Relaxed crystal structures

Ni3In2Ga (P6/mmm), relaxed in r2SCAN:
{"group": "P6/mmm", "cell": {"a": 5.035, "c": 4.394}, "sites": [["Ni", "3f", 0.5, 0, 0], ["Ga", "1a", 0, 0, 0], ["In", "2d", "1/3", "2/3", 0.5]]}
